Relaxed point defects in PAsB2 (Pmc21)

Each is one defect in a periodic cell, named by the atoms that it adds and removes. Nearby atoms may have rearranged, and its site needn't be the most stable one. Unless it was free, the lattice is the bulk crystal's, which may come from another functional.

One interstitial As atom (As17B32P16, charge -3), loosely relaxed in r2SCAN:
65
Lattice="-6.5501 5.6784 5.4342 -6.5501 5.6784 -5.4342 -6.5501 -5.6784 5.4342" pbc="T T T"
B -8.183 4.608 -3.281
P -6.5 3.694 -2.76
As -8.176 6.631 -2.678
B -10.055 3.395 -0.9
B -6.356 3.482 -0.865
B -4.736 0.916 -0.651
B -11.636 0.91 -0.636
B -8.175 0.985 -0.61
B -11.421 6.677 -0.618
B -8.139 6.952 -0.633
B -1.633 1.065 -0.483
As -8.18 3.423 -0.129
P -10.028 1.702 -0.031
P -6.331 1.741 -0.039
P -13.109 1.921 0.049
P -3.263 1.919 0.049
As -11.412 4.661 -0.004
P -9.829 7.728 -0.004
As -8.711 5.443 0.526
B -9.854 1.939 1.944
B -6.497 1.946 1.935
B -13.084 1.952 2.018
B -3.274 1.951 2.02
B -13.087 7.575 1.962
B -9.801 7.672 2.003
B -11.461 -1.028 2.067
B -8.178 -1.032 2.094
B -4.9 -1.026 2.07
B -11.428 4.634 2.082
B -14.727 4.659 2.08
B -8.163 4.812 2.35
As -8.175 0.961 2.648
P -3.315 -1.998 2.666
P -9.833 -1.894 2.742
P -6.529 -1.908 2.738
As -11.47 0.946 2.738
As -4.89 0.951 2.738
P -16.375 3.773 2.721
P -13.082 3.763 2.73
P -6.548 3.757 2.727
As -14.724 6.617 2.738
As -11.407 6.617 2.699
P -9.799 3.745 2.763
As -8.157 6.764 2.905
B -9.845 -1.95 4.726
B -6.541 -1.97 4.715
B -9.804 3.639 4.735
B -6.572 3.645 4.714
B -16.408 3.809 4.688
B -13.062 3.766 4.706
B -11.478 0.981 4.819
B -8.178 0.96 4.76
As -11.513 -1.005 5.441
As -8.184 -0.992 5.42
P -9.801 1.834 5.43
P -6.558 1.847 5.423
As -18.074 4.677 5.424
As -14.726 4.711 5.442
As -11.402 4.679 5.427
P -13.048 1.992 5.456
As -8.189 4.692 5.477
B -9.816 1.881 7.396
B -13.082 1.983 7.444
B -11.473 -1.036 7.517
As -11.487 0.933 8.153

One interstitial As atom (As17B32P16, charge +2, atomic moments summing to 0.5 μB), loosely relaxed in r2SCAN:
65
Lattice="-6.5501 5.6784 5.4342 -6.5501 5.6784 -5.4342 -6.5501 -5.6784 5.4342" pbc="T T T"
B -8.19 4.699 -3.28
P -9.837 3.791 -2.691
P -6.551 3.777 -2.695
As -8.198 6.675 -2.677
B -11.357 1.051 -0.654
B -1.745 1.052 -0.655
B -6.551 3.736 -0.718
B -9.831 3.763 -0.718
B -8.174 1.035 -0.637
B -4.928 1.035 -0.636
B -11.44 6.734 -0.636
B -8.183 6.702 -0.605
P -6.551 1.915 -0.006
P -9.765 1.962 0.029
P -3.337 1.962 0.028
As -8.182 4.731 0.01
As -11.44 4.791 0.016
P -13.101 7.579 0.038
P -9.816 7.612 0.01
As -13.101 2.117 0.096
B -6.551 1.926 1.948
B -9.823 1.978 1.997
B -3.278 1.978 1.997
B -13.1 7.65 2.003
B -9.859 7.68 1.973
B -8.196 -0.973 2.086
B -4.906 -0.973 2.087
B -13.101 2.001 2.123
B -14.735 4.709 2.091
B -11.466 4.709 2.091
B -8.2 4.675 2.086
B -11.462 -0.979 2.153
P -9.815 -1.888 2.743
P -6.551 -1.853 2.713
As -8.191 0.986 2.726
As -4.911 0.986 2.726
P -6.55 3.717 2.657
P -16.36 3.788 2.716
P -9.842 3.788 2.716
As -14.738 6.672 2.728
As -11.464 6.672 2.728
As -8.233 6.677 2.679
As -11.454 0.997 2.756
P -13.101 3.825 2.762
P -6.551 5.616 4.478
B -6.549 3.645 4.634
B -9.821 -1.916 4.716
B -6.551 -1.752 4.665
B -16.298 3.714 4.678
B -9.904 3.713 4.678
B -13.101 3.769 4.728
B -11.468 1.023 4.829
B -8.212 1.056 4.798
As -11.469 -0.948 5.445
P -9.836 1.934 5.444
As -14.72 4.755 5.449
As -11.482 4.755 5.449
As -8.213 -0.888 5.45
P -13.101 1.946 5.456
As -17.845 4.681 5.545
As -8.358 4.681 5.546
B -13.101 1.995 7.443
B -9.792 2.002 7.407
B -11.451 -1.003 7.519
As -11.419 0.998 8.113

One interstitial B atom (As16B33P16, charge +1), loosely relaxed in r2SCAN:
65
Lattice="-6.5501 5.6784 5.4342 -6.5501 5.6784 -5.4342 -6.5501 -5.6784 5.4342" pbc="T T T"
B -8.181 4.655 -3.341
P -6.545 3.741 -2.709
As -8.186 6.617 -2.696
B -9.893 3.833 -0.76
B -11.652 0.961 -0.658
B -6.534 3.687 -0.734
B -7.891 0.901 -0.582
B -4.819 0.989 -0.635
B -1.685 0.996 -0.63
B -11.483 6.74 -0.629
B -8.191 6.652 -0.621
P -6.371 1.89 0.012
P -3.253 1.898 0.012
As -8.187 4.664 0.015
As -11.512 4.802 0.009
P -9.823 7.587 0.011
P -10.429 2.202 0.07
B -8.923 1.348 0.543
B -9.948 2 1.936
B -13.114 1.925 1.986
B -3.254 1.941 1.991
B -6.47 1.951 1.98
B -13.101 7.616 1.987
B -9.819 7.616 1.983
B -8.163 -1.082 2.08
B -11.452 -1.035 2.086
B -4.909 -1.019 2.078
B -8.177 4.646 2.092
B -14.728 4.669 2.089
B -11.455 4.67 2.09
As -8.107 0.908 2.632
P -9.82 -1.939 2.731
P -6.527 -1.948 2.73
P -3.281 -1.913 2.716
As -11.49 0.919 2.744
As -4.879 0.952 2.739
P -13.089 3.741 2.71
P -16.359 3.751 2.721
P -9.812 3.771 2.747
P -6.535 3.754 2.729
As -11.45 6.636 2.727
As -8.191 6.624 2.725
As -14.721 6.632 2.783
B -9.827 -1.975 4.707
B -6.561 -1.964 4.707
B -16.355 3.722 4.696
B -13.049 3.657 4.685
B -9.809 3.702 4.723
B -6.557 3.728 4.707
B -11.454 0.978 4.818
B -8.209 1.011 4.794
P -6.657 -3.789 5.442
As -11.458 -0.989 5.445
As -8.198 -0.97 5.431
P -13.092 1.866 5.444
P -6.569 1.935 5.433
As -14.672 4.603 5.443
As -18.008 4.699 5.443
As -11.443 4.694 5.436
As -8.187 4.712 5.448
P -9.826 1.897 5.462
B -13.1 1.926 7.417
B -11.452 -1.026 7.526
B -9.819 1.938 7.469
As -11.475 0.943 8.152

P in place of one B atom (As16B31P17, charge +2), loosely relaxed in r2SCAN:
64
Lattice="-6.5501 5.6784 5.4342 -6.5501 5.6784 -5.4342 -6.5501 -5.6784 5.4342" pbc="T T T"
B -8.19 4.669 -3.36
P -6.557 3.781 -2.717
As -8.207 6.627 -2.715
B -9.792 3.701 -0.762
B -6.547 3.724 -0.738
B -11.464 6.725 -0.662
B -11.464 1.001 -0.639
B -8.185 1.004 -0.635
B -4.914 1.018 -0.599
B -1.643 1.004 -0.636
B -8.189 6.68 -0.637
As -11.464 4.72 -0.208
P -9.827 1.901 -0.007
P -6.561 1.921 0.007
P -3.267 1.921 0.007
As -8.181 4.712 -0.006
P -9.819 7.599 -0.011
B -13.107 1.917 1.97
B -9.819 1.917 1.97
B -6.554 1.96 1.979
B -3.272 1.96 1.979
B -13.134 7.655 1.962
B -9.795 7.655 1.962
B -11.464 -1.009 2.075
B -8.187 -1.009 2.075
B -4.914 -1.018 2.075
B -14.773 4.673 2.071
P -11.464 4.683 2.058
B -8.155 4.673 2.07
P -9.821 -1.897 2.717
P -6.564 -1.931 2.694
P -3.264 -1.93 2.694
As -8.169 0.948 2.72
As -11.463 0.955 2.724
As -4.913 0.974 2.691
P -6.532 3.765 2.717
As -14.74 6.636 2.724
As -8.189 6.635 2.724
P -13.248 3.67 2.77
P -9.68 3.671 2.77
As -11.464 6.828 2.77
B -9.83 -1.954 4.696
B -6.585 -1.977 4.672
B -16.38 3.729 4.694
B -13.118 3.709 4.73
B -9.81 3.709 4.73
B -6.548 3.729 4.694
B -11.463 1.003 4.8
B -8.189 1.002 4.799
P -6.551 -3.777 5.427
As -11.464 -0.965 5.434
As -8.196 -0.967 5.429
P -13.101 1.894 5.443
P -9.827 1.895 5.444
P -6.559 1.921 5.423
As -18.014 4.713 5.433
As -14.751 4.718 5.439
As -11.464 4.708 5.419
As -8.178 4.718 5.439
B -13.102 1.936 7.415
B -9.827 1.937 7.415
B -11.464 -1.005 7.508
P -9.846 -1.914 8.151
As -11.464 0.957 8.153

P in place of one B atom (As16B31P17, charge +1, atomic moments summing to 0.4 μB), loosely relaxed in r2SCAN:
64
Lattice="-6.5501 5.6784 5.4342 -6.5501 5.6784 -5.4342 -6.5501 -5.6784 5.4342" pbc="T T T"
B -8.199 4.663 -3.354
P -6.563 3.787 -2.719
As -8.21 6.622 -2.715
B -9.802 3.704 -0.755
B -6.549 3.725 -0.742
B -11.464 6.715 -0.655
B -11.463 1.003 -0.633
B -8.183 1.006 -0.639
B -4.913 1.036 -0.614
B -1.645 1.005 -0.639
B -8.192 6.681 -0.634
As -11.464 4.717 -0.145
P -9.822 1.903 -0.006
P -6.56 1.924 0.006
P -3.268 1.923 0.007
As -8.182 4.708 -0.008
P -9.822 7.604 -0.01
B -13.127 1.913 1.968
B -9.801 1.913 1.969
B -6.554 1.963 1.981
B -3.273 1.963 1.981
B -13.133 7.67 1.962
B -9.795 7.671 1.962
B -11.464 -1.001 2.077
B -8.179 -1.015 2.079
B -4.914 -1.018 2.053
B -14.803 4.668 2.064
P -11.464 4.664 2.146
B -8.125 4.669 2.065
P -9.815 -1.891 2.716
P -6.554 -1.933 2.694
P -3.275 -1.933 2.696
As -8.168 0.943 2.719
As -11.464 0.969 2.718
As -4.914 0.969 2.69
P -6.525 3.77 2.715
As -14.741 6.637 2.716
As -8.188 6.638 2.717
P -13.335 3.648 2.765
P -9.593 3.648 2.767
As -11.464 6.857 2.756
B -9.828 -1.954 4.693
B -6.575 -1.975 4.678
B -16.38 3.731 4.691
B -13.143 3.698 4.71
B -9.785 3.698 4.712
B -6.548 3.731 4.691
B -11.463 1.006 4.799
B -8.186 1.003 4.8
P -6.556 -3.776 5.427
As -11.464 -0.966 5.434
As -8.195 -0.97 5.425
P -13.105 1.896 5.443
P -9.823 1.896 5.444
P -6.556 1.925 5.424
As -18.014 4.713 5.432
As -14.751 4.717 5.439
As -11.464 4.704 5.373
As -8.176 4.715 5.441
B -13.094 1.937 7.416
B -9.834 1.938 7.417
B -11.464 -1.008 7.516
P -9.853 -1.909 8.149
As -11.464 0.952 8.156

As in place of one B atom (As17B31P16, charge +2), loosely relaxed in r2SCAN:
64
Lattice="-6.5501 5.6784 5.4342 -6.5501 5.6784 -5.4342 -6.5501 -5.6784 5.4342" pbc="T T T"
B -8.197 4.671 -3.36
P -6.565 3.794 -2.716
As -8.217 6.618 -2.712
B -9.788 3.695 -0.774
B -6.549 3.727 -0.737
B -11.464 6.733 -0.674
B -11.463 0.998 -0.635
B -8.182 1.005 -0.636
B -4.913 1.028 -0.593
B -1.646 1.004 -0.635
B -8.192 6.679 -0.632
As -11.463 4.723 -0.277
P -9.825 1.9 -0.008
P -6.562 1.924 0.012
P -3.266 1.924 0.013
As -8.185 4.71 -0.004
P -9.82 7.602 -0.009
B -13.118 1.903 1.971
B -9.811 1.904 1.972
B -6.555 1.964 1.98
B -3.273 1.964 1.981
As -11.465 4.696 2.045
B -13.14 7.673 1.964
B -9.789 7.672 1.965
B -11.463 -1.006 2.078
B -8.181 -1.008 2.072
B -4.914 -1.021 2.07
B -14.787 4.667 2.074
B -8.141 4.668 2.074
P -9.812 -1.885 2.719
P -6.568 -1.939 2.686
P -3.26 -1.938 2.686
As -8.163 0.94 2.721
As -11.464 0.956 2.728
As -4.914 0.98 2.683
P -6.524 3.768 2.717
As -14.738 6.633 2.725
As -8.19 6.633 2.726
P -13.298 3.639 2.786
P -9.631 3.641 2.787
As -11.466 6.892 2.786
B -9.827 -1.952 4.698
B -6.588 -1.983 4.659
B -16.381 3.732 4.695
B -13.127 3.701 4.736
B -9.801 3.702 4.736
B -6.547 3.733 4.695
B -11.463 1.002 4.803
B -8.186 1 4.801
P -6.552 -3.78 5.426
As -11.463 -0.967 5.436
As -8.191 -0.969 5.43
P -13.104 1.888 5.447
P -9.824 1.889 5.447
P -6.558 1.924 5.423
As -18.014 4.712 5.438
As -14.752 4.72 5.441
As -11.465 4.705 5.41
As -8.177 4.719 5.443
B -13.101 1.929 7.414
B -9.826 1.931 7.414
B -11.464 -1.005 7.511
P -9.854 -1.91 8.152
As -11.463 0.955 8.157

As in place of one B atom (As17B31P16, charge +1, atomic moments summing to 0.5 μB), loosely relaxed in r2SCAN:
64
Lattice="-6.5501 5.6784 5.4342 -6.5501 5.6784 -5.4342 -6.5501 -5.6784 5.4342" pbc="T T T"
B -8.205 4.665 -3.355
P -6.57 3.797 -2.719
As -8.22 6.613 -2.714
B -9.8 3.7 -0.77
B -6.552 3.728 -0.742
B -11.464 6.724 -0.673
B -11.463 1.001 -0.631
B -8.183 1.007 -0.638
B -4.913 1.048 -0.607
B -1.645 1.005 -0.638
B -8.194 6.678 -0.633
As -11.465 4.723 -0.215
P -9.823 1.903 -0.006
P -6.562 1.928 0.009
P -3.265 1.928 0.009
As -8.187 4.707 -0.007
P -9.822 7.606 -0.013
B -13.135 1.898 1.971
B -9.793 1.899 1.971
B -6.556 1.969 1.979
B -3.272 1.969 1.979
B -13.138 7.686 1.96
B -9.79 7.686 1.96
B -11.464 -0.999 2.079
B -8.173 -1.014 2.078
B -4.914 -1.02 2.053
B -14.809 4.666 2.069
As -11.465 4.675 2.129
B -8.118 4.666 2.068
P -9.808 -1.881 2.715
P -6.558 -1.942 2.686
P -3.27 -1.942 2.687
As -8.16 0.935 2.72
As -11.464 0.969 2.721
As -4.914 0.979 2.678
P -6.519 3.774 2.714
As -14.735 6.636 2.72
As -8.193 6.635 2.719
P -13.386 3.609 2.794
P -9.544 3.61 2.795
As -11.464 6.926 2.775
B -9.825 -1.95 4.692
B -6.577 -1.979 4.663
B -16.38 3.734 4.69
B -13.151 3.689 4.725
B -9.777 3.69 4.726
B -6.547 3.734 4.69
B -11.463 1.005 4.801
B -8.184 1 4.801
P -6.555 -3.776 5.427
As -11.463 -0.967 5.433
As -8.19 -0.971 5.428
P -13.106 1.888 5.449
P -9.821 1.889 5.45
P -6.555 1.928 5.421
As -18.014 4.713 5.434
As -14.753 4.719 5.445
As -11.464 4.706 5.371
As -8.174 4.718 5.446
B -13.096 1.928 7.418
B -9.831 1.929 7.418
B -11.464 -1.007 7.514
P -9.859 -1.905 8.149
As -11.464 0.95 8.159

B in place of one P atom (As40B81P39, charge -2), relaxed in r2SCAN:
160
Lattice="13.1003 0 0 6.5501 5.6784 -10.8685 6.5501 11.3568 5.4342" pbc="T T T"
B 19.65 7.634 -9.04
B 9.817 7.627 -8.888
B 13.1 7.628 -8.885
B 16.383 7.627 -8.888
B 8.186 4.682 -8.791
B 11.461 4.673 -8.787
B 14.738 4.673 -8.787
B 18.013 4.682 -8.791
As 11.457 6.646 -8.155
As 14.746 6.645 -8.155
As 8.156 6.661 -8.177
As 18.047 6.661 -8.178
P 9.82 9.441 -8.156
P 13.1 9.443 -8.154
P 16.381 9.441 -8.157
P 19.651 9.409 -8.181
B 6.549 3.727 -6.17
B 9.825 3.725 -6.169
B 13.099 3.723 -6.171
B 16.374 3.725 -6.169
B 9.826 9.404 -6.169
B 13.101 9.403 -6.167
B 16.375 9.403 -6.17
B 19.651 9.399 -6.188
B 13.101 15.095 -6.157
B 16.359 15.094 -6.16
B 19.65 15.087 -6.165
B 22.941 15.094 -6.16
B 8.187 6.685 -6.085
B 11.462 6.681 -6.071
B 14.739 6.681 -6.071
B 18.015 6.684 -6.085
B 11.466 12.367 -6.067
B 14.737 12.366 -6.067
B 18.011 12.364 -6.072
B 21.291 12.364 -6.072
As 4.91 4.718 -5.437
As 8.188 4.719 -5.436
As 11.463 4.71 -5.428
As 14.735 4.712 -5.428
P 9.823 7.587 -5.439
P 13.101 7.587 -5.435
P 16.379 7.587 -5.439
P 19.651 7.589 -5.441
As 11.462 10.395 -5.435
As 14.739 10.394 -5.435
As 18.018 10.39 -5.441
As 21.284 10.391 -5.44
P 13.102 13.28 -5.436
P 16.375 13.276 -5.438
P 19.652 13.27 -5.439
P 22.928 13.277 -5.437
As 14.724 16.121 -5.439
As 18.006 16.076 -5.435
As 21.293 16.076 -5.436
As 24.577 16.121 -5.439
B 13.099 1.948 -3.464
B 6.55 7.631 -3.453
B 9.828 7.627 -3.451
B 16.371 7.627 -3.451
B 13.101 13.315 -3.451
B 16.375 13.312 -3.452
B 19.65 13.31 -3.454
B 22.925 13.312 -3.452
B 3.26 1.947 -3.445
B 6.549 1.949 -3.447
B 9.838 1.947 -3.446
B 4.908 4.668 -3.351
B 8.19 4.668 -3.351
B 13.1 7.626 -3.448
B 8.187 10.35 -3.355
B 11.462 10.351 -3.351
B 14.737 10.35 -3.351
B 18.012 10.35 -3.356
B 11.473 4.658 -3.343
B 14.725 4.658 -3.343
P 13.1 3.737 -2.681
P 3.271 3.761 -2.711
P 6.55 3.765 -2.716
P 9.829 3.761 -2.711
As 8.188 6.64 -2.716
As 11.465 6.632 -2.711
As 14.737 6.631 -2.71
As 18.014 6.641 -2.716
P 9.825 9.442 -2.717
P 13.101 9.441 -2.717
P 16.376 9.442 -2.718
P 19.651 9.445 -2.718
As 11.464 12.324 -2.717
As 14.738 12.322 -2.716
As 18.012 12.321 -2.719
As 21.289 12.321 -2.718
P 13.101 15.132 -2.723
P 16.369 15.129 -2.722
P 19.65 15.125 -2.72
P 22.932 15.129 -2.722
B 13.1 3.571 -0.683
B 3.267 3.723 -0.724
B 6.549 3.727 -0.729
B 9.831 3.723 -0.725
B 9.823 9.403 -0.73
B 13.1 9.4 -0.73
B 16.378 9.403 -0.731
B 19.65 9.406 -0.731
B 4.896 1.016 -0.627
B 8.205 1.016 -0.628
B 1.504 1.092 -0.579
B 11.597 1.092 -0.579
B 4.913 6.683 -0.631
B 8.188 6.683 -0.631
B 11.463 6.665 -0.626
B 14.738 6.665 -0.625
B 11.462 12.363 -0.633
B 14.74 12.363 -0.633
B 18.015 12.363 -0.639
B 21.287 12.363 -0.639
P 3.231 1.904 -0.004
P 6.551 1.909 -0.002
P 9.87 1.904 -0.005
B 13.1 1.914 0.005
As 4.905 4.71 0
As 8.193 4.71 -0.001
As 11.496 4.676 -0.007
As 14.703 4.676 -0.007
P 6.551 7.591 0.001
P 9.83 7.586 0.001
P 13.101 7.582 -0.002
P 16.372 7.587 0
As 8.187 10.397 0.008
As 11.462 10.392 0.003
As 14.738 10.393 0.003
As 18.014 10.397 0.007
P 9.822 13.269 0.003
P 13.101 13.271 0.001
P 16.38 13.269 0.003
P 19.651 13.268 -0.001
B 6.55 7.637 1.987
B 9.826 7.635 1.987
B 13.099 7.63 1.985
B 16.373 7.635 1.986
B 4.909 4.67 2.083
B 8.189 4.67 2.083
B 11.467 4.664 2.074
B 14.731 4.664 2.075
B 8.184 10.366 2.091
B 11.459 10.352 2.087
B 14.739 10.351 2.087
B 18.015 10.366 2.09
As 4.913 6.643 2.717
As 8.189 6.643 2.717
As 11.462 6.633 2.712
As 14.739 6.633 2.712
P 9.818 9.45 2.722
P 13.1 9.444 2.717
P 16.382 9.45 2.722
P 6.55 9.452 2.724
As 11.455 12.324 2.723
As 14.745 12.323 2.722
As 8.168 12.333 2.759
As 18.032 12.334 2.759

B in place of one As atom (As39B81P40, charge -2), relaxed in r2SCAN:
160
Lattice="13.1003 0 0 6.5501 5.6784 -10.8685 6.5501 11.3568 5.4342" pbc="T T T"
B 9.823 7.639 -8.89
B 13.098 7.634 -8.886
B 16.377 7.634 -8.886
B 19.653 7.64 -8.89
B 8.187 4.677 -8.784
B 11.462 4.676 -8.788
B 14.737 4.675 -8.791
B 18.012 4.676 -8.788
As 11.457 6.648 -8.154
As 14.739 6.647 -8.154
As 18.02 6.648 -8.155
As 8.189 6.651 -8.154
P 9.794 9.467 -8.196
P 13.095 9.45 -8.158
P 16.382 9.45 -8.158
P 19.683 9.467 -8.197
B 6.548 3.726 -6.164
B 9.827 3.726 -6.164
B 13.1 3.726 -6.173
B 16.374 3.726 -6.173
B 9.819 9.409 -6.196
B 13.1 9.402 -6.17
B 16.376 9.402 -6.17
B 19.658 9.409 -6.197
B 13.102 15.087 -6.165
B 16.374 15.087 -6.165
B 19.647 15.088 -6.17
B 22.93 15.088 -6.17
B 8.188 6.686 -6.072
B 11.464 6.685 -6.07
B 14.738 6.682 -6.075
B 18.013 6.685 -6.07
B 11.464 12.364 -6.072
B 14.739 12.365 -6.068
B 18.013 12.364 -6.072
B 21.289 12.362 -6.096
As 4.907 4.714 -5.424
As 8.187 4.717 -5.43
As 11.467 4.714 -5.425
As 14.737 4.715 -5.436
P 9.826 7.597 -5.442
P 13.104 7.587 -5.43
P 16.373 7.587 -5.43
P 19.652 7.597 -5.442
As 11.458 10.39 -5.441
As 14.738 10.392 -5.434
As 18.019 10.389 -5.442
As 21.288 10.397 -5.444
P 13.1 13.271 -5.435
P 16.378 13.271 -5.435
P 19.655 13.268 -5.444
P 22.924 13.269 -5.444
As 14.738 16.082 -5.434
As 18.008 16.088 -5.435
As 21.288 16.076 -5.438
As 24.568 16.088 -5.436
B 6.547 7.631 -3.453
B 9.828 7.631 -3.453
B 19.651 13.309 -3.456
B 22.925 13.31 -3.455
B 3.269 1.973 -3.436
B 6.546 1.955 -3.446
B 9.827 1.956 -3.446
B 13.105 1.973 -3.437
B 14.737 4.676 -3.372
B 13.113 7.616 -3.441
B 16.361 7.616 -3.441
B 11.465 10.346 -3.353
B 18.009 10.345 -3.353
B 8.187 10.351 -3.357
B 13.1 13.31 -3.448
B 16.375 13.31 -3.449
B 4.893 4.668 -3.336
B 8.186 4.67 -3.346
B 11.48 4.668 -3.337
B 14.737 10.344 -3.349
P 6.541 3.77 -2.711
P 9.834 3.77 -2.711
P 13.133 3.785 -2.671
P 16.343 3.785 -2.67
As 8.188 6.644 -2.716
As 11.466 6.642 -2.709
As 14.738 6.609 -2.665
As 18.01 6.642 -2.709
P 9.825 9.444 -2.719
P 13.103 9.431 -2.714
P 16.372 9.431 -2.714
P 19.651 9.445 -2.719
As 11.462 12.318 -2.716
As 14.738 12.317 -2.714
As 18.014 12.318 -2.717
As 21.289 12.321 -2.716
P 13.1 15.126 -2.717
P 16.376 15.126 -2.717
P 19.649 15.124 -2.722
P 22.927 15.125 -2.722
B 6.527 3.738 -0.725
B 9.848 3.738 -0.725
B 3.083 3.837 -0.653
B 13.292 3.837 -0.654
B 9.825 9.403 -0.731
B 13.108 9.368 -0.726
B 16.366 9.368 -0.726
B 19.65 9.403 -0.731
B 1.638 1.018 -0.625
B 4.89 1.035 -0.629
B 8.189 1.015 -0.634
B 11.487 1.035 -0.629
B 14.738 6.457 -0.555
B 4.91 6.68 -0.622
B 8.188 6.687 -0.63
B 11.466 6.681 -0.623
B 11.462 12.358 -0.63
B 14.738 12.356 -0.631
B 18.014 12.358 -0.631
B 21.288 12.366 -0.631
P 6.543 1.921 -0.002
P 9.834 1.921 -0.003
P 3.248 1.972 -0.004
P 13.129 1.972 -0.004
As 4.849 4.709 -0.005
As 8.187 4.714 -0.003
As 11.526 4.71 -0.007
B 14.737 4.706 -0.007
P 13.134 7.534 -0.002
P 16.343 7.534 -0.002
P 6.547 7.587 0
P 9.83 7.587 -0.001
As 8.187 10.395 0.001
As 11.47 10.379 0.002
As 14.737 10.379 0
As 18.003 10.38 0.001
P 9.825 13.274 0.008
P 13.101 13.267 0.002
P 16.376 13.267 0.002
P 19.652 13.274 0.007
B 14.738 4.666 1.853
B 6.547 7.631 1.986
B 9.828 7.631 1.985
B 13.106 7.625 1.981
B 16.368 7.625 1.981
B 4.905 4.671 2.074
B 8.187 4.671 2.081
B 11.469 4.671 2.073
B 14.737 10.349 2.083
B 8.187 10.356 2.085
B 11.463 10.355 2.086
B 18.01 10.355 2.085
As 4.907 6.639 2.714
As 8.189 6.643 2.717
As 11.469 6.639 2.713
As 14.738 6.598 2.675
P 6.55 9.446 2.716
P 9.826 9.446 2.717
P 13.1 9.438 2.713
P 16.375 9.438 2.712
As 8.188 12.327 2.726
As 11.454 12.33 2.723
As 14.738 12.322 2.717
As 18.021 12.33 2.722
